Computed properties of CdSn2Cl6 (P-31m)

The formula and the starting structure were drawn at random, so another structure may well be more stable.

We optimised the atoms and lattice with plane-wave PBEsol in VASP, keeping the symmetry. We then ran the hybrid HSE06@PBE (GPAW) and r2SCAN (GPAW) on the result. For comparison we relaxed it with the machine-learned potential PET-OMat-S.

Computing times, on virtual CPUs of a shared server
Method | k-points | One run
PBEsol (VASP) | 4×4×4 | not given
r2SCAN (GPAW) | 4×4×4 | 3.1 min on 4 CPUs
HSE06@PBE (GPAW) | 2×2×2 | 63 s on 2 CPUs
PET-OMat-S | n/a | under 1 s on 1 CPU
One run is the wall time to compute the 9-atom cell from scratch, at fixed geometry with those k-points, plus any analysis of its bands, orbitals and charges, which differs between methods.

The HSE06@PBE k-mesh misses a band edge, which was reached by a step of 0.64 eV along the PBEsol bands. In PBEsol, the conduction edge lies off the points of symmetry and was only roughly located, which at times puts the electron mass 10% or more off.

Band gap (eV): PBEsol gives 1.47, HSE06@PBE gives 2.43, r2SCAN gives 1.94
Formation energy (eV/atom): PBEsol gives −1.011, PET-OMat-S gives −1.176
Volume per atom (Å³): PBEsol gives 27.49, PET-OMat-S gives 29.19
Bulk modulus (GPa): PBEsol gives 39
Harmonic-mean electron mass (m_e): PBEsol gives 0.372
Harmonic-mean hole mass (m_e): PBEsol gives 0.68
Shear modulus (GPa): PBEsol gives 9
Debye temperature from elasticity (K): PBEsol gives 173

In PBEsol the gap is indirect; the valence edge is mainly Cl p and Sn s; the conduction edge is mainly Cd s and Sn p.

At 0 K, PBEsol finds a vibration that is very soft or unstable.

data_CdSn2Cl6
_symmetry_space_group_name_H-M 'P-31m'
_symmetry_Int_Tables_number 162
_cell_length_a 6.912
_cell_length_b 6.912
_cell_length_c 5.979
_cell_angle_alpha 90
_cell_angle_beta 90
_cell_angle_gamma 120
loop_
_atom_site_label
_atom_site_fract_x
_atom_site_fract_y
_atom_site_fract_z
Cl1 0 0.6777 0.2366
Cd1 0 0 0
Sn1 0.3333 0.6667 0.5

Cd has 6 Cl at 2.64 Å; Sn has 6 Cl at 2.82 Å.